Relaxed structures: P21/c GeS2(001) on Fd-3m Si(111)

1 cell of GeS2(001) on 8 of Si(111), with [100] along [1-21]; the film is strained by −1.0% and −4.7% in the plane and +1.9% along its normal. The learned potential PET-MAD placed the film on the substrate, for up to three pairs of terminations. DFT then relaxed up to 6 Å on each side of the interface, with the rest of the substrate held and the rest of the film rigid, and the same atoms of each slab alone.

The interface (32 Ge, 8 H, 64 S and 128 Si atoms), relaxed in r2SCAN+rVV10:
232
Lattice="0 6.6516 0 -15.3612 0 0 0 0 60.48" pbc="T T F"
H -15.35 0.006 6.642
H -11.509 0.006 6.642
H -7.669 0.006 6.642
H -3.829 0.006 6.642
H -13.43 3.332 6.642
H -9.589 3.332 6.642
H -5.749 3.332 6.642
H -1.909 3.332 6.642
Si -15.352 0.004 8.136
Si -11.512 0.004 8.136
Si -7.672 0.004 8.136
Si -3.832 0.004 8.136
Si -13.432 3.33 8.136
Si -9.592 3.33 8.136
Si -5.752 3.33 8.136
Si -1.911 3.33 8.136
Si -13.433 1.111 8.892
Si -9.593 1.111 8.892
Si -5.753 1.111 8.892
Si -1.913 1.111 8.892
Si -15.354 4.437 8.892
Si -11.513 4.437 8.892
Si -7.673 4.437 8.892
Si -3.833 4.437 8.892
Si -13.432 1.112 11.241
Si -9.591 1.112 11.241
Si -5.751 1.112 11.241
Si -1.911 1.112 11.241
Si -15.352 4.438 11.241
Si -11.512 4.438 11.241
Si -7.671 4.438 11.241
Si -3.831 4.438 11.241
Si -15.352 2.22 12.02
Si -11.511 2.22 12.02
Si -7.671 2.22 12.02
Si -3.831 2.22 12.02
Si -13.431 5.546 12.02
Si -9.591 5.546 12.02
Si -5.751 5.546 12.02
Si -1.911 5.546 12.02
Si -11.521 2.217 14.367
Si -7.681 2.217 14.367
Si -3.84 2.217 14.367
Si 0 2.217 14.367
Si -13.441 5.543 14.367
Si -9.601 5.543 14.367
Si -5.76 5.543 14.367
Si -1.92 5.543 14.367
Si -11.521 0 15.151
Si -7.681 0 15.151
Si -3.84 0 15.151
Si 0 0 15.151
Si -13.441 3.326 15.151
Si -9.601 3.326 15.151
Si -5.76 3.326 15.151
Si -1.92 3.326 15.151
Si -11.521 0 17.503
Si -7.681 0 17.503
Si -3.84 0 17.503
Si 0 0 17.503
Si -13.441 3.326 17.503
Si -9.601 3.326 17.503
Si -5.76 3.326 17.503
Si -1.92 3.326 17.503
Si -13.441 1.109 18.287
Si -9.601 1.109 18.287
Si -5.76 1.109 18.287
Si -1.92 1.109 18.287
Si -11.521 4.434 18.287
Si -7.681 4.434 18.287
Si -3.84 4.434 18.287
Si 0 4.434 18.287
Si -13.441 1.109 20.638
Si -9.601 1.109 20.638
Si -5.76 1.109 20.638
Si -1.92 1.109 20.638
Si -11.521 4.434 20.638
Si -7.681 4.434 20.638
Si -3.84 4.434 20.638
Si 0 4.434 20.638
Si -11.521 2.217 21.422
Si -7.681 2.217 21.422
Si -3.84 2.217 21.422
Si 0 2.217 21.422
Si -13.441 5.543 21.422
Si -9.601 5.543 21.422
Si -5.76 5.543 21.422
Si -1.92 5.543 21.422
Si -11.521 2.217 23.774
Si -7.681 2.217 23.774
Si -3.84 2.217 23.774
Si 0 2.217 23.774
Si -13.441 5.543 23.774
Si -9.601 5.543 23.774
Si -5.76 5.543 23.774
Si -1.92 5.543 23.774
Si -11.521 0 24.558
Si -7.681 0 24.558
Si -3.84 0 24.558
Si 0 0 24.558
Si -13.441 3.326 24.558
Si -9.601 3.326 24.558
Si -5.76 3.326 24.558
Si -1.92 3.326 24.558
Si -3.84 0.024 26.885
Si -0.009 0.004 26.926
Si -13.444 3.315 26.919
Si -9.601 3.317 26.93
Si -1.921 3.333 26.907
Si -5.751 3.354 26.887
Si -11.526 6.632 26.911
Si -7.679 6.65 26.906
Si -5.758 1.143 27.638
Si -13.433 1.092 27.713
Si -9.609 1.084 27.7
Si -1.936 1.121 27.711
Si -11.531 4.42 27.728
Si -7.667 4.433 27.701
Si -0.002 4.431 27.708
Si -3.833 4.471 27.661
Si -5.734 1.09 29.966
Si -3.868 4.413 30
Si -9.604 1.032 30.059
Si -13.429 1.074 30.079
Si -1.976 1.084 30.072
Si -11.531 4.398 30.104
Si -7.631 4.413 30.058
Si -0.01 4.388 30.069
Si -7.663 2.16 30.723
Si -0.02 2.145 30.798
Si -3.889 2.258 30.849
Si -9.569 5.443 30.847
Si -1.948 5.496 30.803
Si -5.729 5.588 30.831
Si -11.496 2.172 30.866
Si -13.468 5.513 30.874
S -4.033 3.124 32.779
S -5.535 6.408 32.763
S -7.698 2.013 32.888
S 0.001 2.354 32.921
S -1.842 5.925 32.934
S -11.393 2.098 33.047
S -9.439 5.383 33.008
S -13.6 5.443 33.061
Ge -9.451 3.196 33.57
Ge -15.121 0.315 33.896
Ge -3.632 1.522 34.548
Ge -6.043 4.795 34.493
Ge -11.9 4.692 35.049
Ge -2.33 4.871 35.04
Ge -13.225 1.355 35.295
Ge -7.304 1.494 35.608
S -1.905 2.844 35.618
S -9.117 2.884 35.747
S -4.24 5.585 35.842
S -0.663 6.22 35.816
S -7.738 6.102 35.866
S -5.436 2.409 36.092
S -13.29 3.327 36.287
S -12.036 6.573 36.418
S -2.649 1.059 38.728
S -2.652 4.349 38.741
S -5.947 5.655 38.845
S -14.918 2.391 39.001
S -9.46 5.117 38.994
S -11.462 1.742 39.133
S -8.079 1.739 39.88
S -12.787 5.076 40.044
Ge -7.777 6.194 39.954
Ge -13.081 2.88 40.122
Ge -2.36 6.031 40.134
Ge -3.039 2.688 40.166
Ge -10.068 1.732 40.838
Ge -10.724 5.071 40.81
S -5.1 2.692 40.941
Ge -5.414 4.881 40.865
Ge -0.062 1.568 41.024
S -0.369 6.028 41.085
S -3.773 6.023 41.821
S -1.756 2.643 41.968
S -7.249 5.396 41.977
S -13.594 2.088 42.143
S -10.358 0.051 42.249
S -10.357 3.406 42.239
S -5.144 0.989 44.561
S -5.132 4.282 44.57
S -1.854 5.601 44.676
S -8.231 2.299 44.823
S -13.694 5.044 44.837
S -11.687 1.665 44.972
S -15.068 1.663 45.72
Ge -0.021 6.125 45.788
Ge -10.062 2.818 45.941
S -10.348 5.014 45.863
Ge -4.766 2.619 46
Ge -5.432 5.955 45.968
Ge -12.41 4.996 46.639
Ge -13.079 1.657 46.675
Ge -2.384 4.812 46.692
S -2.703 2.62 46.768
Ge -7.718 1.5 46.851
S -7.422 5.957 46.926
S -4.024 5.941 47.66
S -6.037 2.581 47.81
S -0.54 5.304 47.804
S -9.542 2.042 47.967
S -12.789 3.337 48.07
S -12.79 6.626 48.08
S -2.843 0.872 50.515
S -2.791 4.186 50.524
S -9.547 5.05 50.625
S -5.987 5.527 50.571
S -15.074 2.221 50.688
S -11.569 1.69 50.758
S -8.169 1.652 51.508
S -12.898 4.988 51.612
Ge -7.851 6.11 51.598
Ge -13.22 2.797 51.742
Ge -3.189 2.52 51.94
Ge -2.495 5.856 51.936
Ge -10.841 5.012 52.417
Ge -10.169 1.68 52.452
Ge -5.535 4.75 52.623
Ge -0.18 1.419 52.725
S -5.246 2.554 52.725
S -0.469 5.873 52.808
S -7.402 5.33 53.646
S -1.865 2.486 53.706
S -3.885 5.826 53.651
S -13.688 2.005 53.778
S -10.515 0.006 53.859
S -10.452 3.359 53.85

The strained slab of P21/c GeS2(001) alone (32 Ge and 64 S atoms), relaxed in r2SCAN+rVV10:
96
Lattice="0 6.6516 0 -15.3612 0 0 0 0 34.56" pbc="T T F"
S -4.971 1.026 6.829
S -5.036 4.327 6.837
S -1.808 5.673 6.91
S -11.613 1.859 7.01
S -8.086 2.352 7.021
S -13.639 5.191 6.966
S -15.024 1.806 7.869
S -10.249 5.129 7.926
Ge -9.958 2.933 8.035
Ge -15.315 6.261 7.958
Ge -5.322 6.004 8.238
Ge -4.646 2.673 8.27
Ge -12.994 1.827 8.733
Ge -12.302 5.163 8.723
Ge -2.27 4.887 8.952
Ge -7.641 1.574 9.07
S -2.593 2.696 9.085
S -7.33 6.03 9.167
S -3.925 5.994 9.932
S -0.412 5.466 10
S -9.508 2.16 10.088
S -5.95 2.634 10.053
S -12.688 3.498 10.143
S -12.638 0.159 10.153
S -2.656 1.06 12.599
S -2.658 4.351 12.613
S -5.954 5.656 12.716
S -14.924 2.392 12.872
S -9.466 5.118 12.865
S -11.469 1.743 13.005
S -8.086 1.74 13.751
Ge -7.783 6.196 13.825
S -12.794 5.078 13.915
Ge -3.045 2.689 14.037
Ge -13.087 2.881 13.993
Ge -2.366 6.032 14.005
Ge -10.075 1.733 14.709
Ge -5.42 4.882 14.737
Ge -10.73 5.072 14.681
S -5.106 2.693 14.812
Ge -0.069 1.569 14.895
S -0.375 6.029 14.957
S -3.779 6.024 15.692
S -1.763 2.645 15.84
S -7.256 5.397 15.849
S -13.601 2.089 16.014
S -10.365 0.052 16.121
S -10.363 3.407 16.11
S -5.15 0.99 18.433
S -5.138 4.283 18.442
S -1.86 5.603 18.547
S -8.238 2.3 18.694
S -13.7 5.046 18.709
S -11.694 1.666 18.844
S -15.075 1.665 19.591
S -10.355 5.015 19.734
Ge -0.027 6.126 19.659
Ge -10.068 2.82 19.812
Ge -5.438 5.956 19.839
Ge -4.772 2.62 19.871
Ge -13.086 1.658 20.546
Ge -12.417 4.997 20.51
S -2.709 2.621 20.639
Ge -2.39 4.814 20.563
Ge -7.725 1.502 20.722
S -7.429 5.959 20.798
S -4.03 5.942 21.532
S -6.043 2.583 21.681
S -0.547 5.305 21.676
S -9.548 2.043 21.839
S -12.796 3.338 21.941
S -12.796 6.628 21.951
S -2.849 0.873 24.386
S -2.798 4.187 24.396
S -5.993 5.529 24.442
S -9.554 5.051 24.496
S -11.575 1.691 24.629
S -15.08 2.222 24.559
S -8.175 1.654 25.379
S -12.904 4.989 25.483
Ge -7.857 6.111 25.469
Ge -13.226 2.798 25.613
Ge -3.195 2.521 25.811
Ge -2.502 5.858 25.808
Ge -10.176 1.681 26.323
Ge -10.848 5.013 26.288
Ge -5.542 4.751 26.494
Ge -0.187 1.42 26.596
S -5.253 2.555 26.597
S -0.476 5.875 26.679
S -7.409 5.331 27.517
S -3.891 5.827 27.523
S -13.694 2.007 27.65
S -1.871 2.487 27.578
S -10.522 0.007 27.731
S -10.459 3.36 27.722
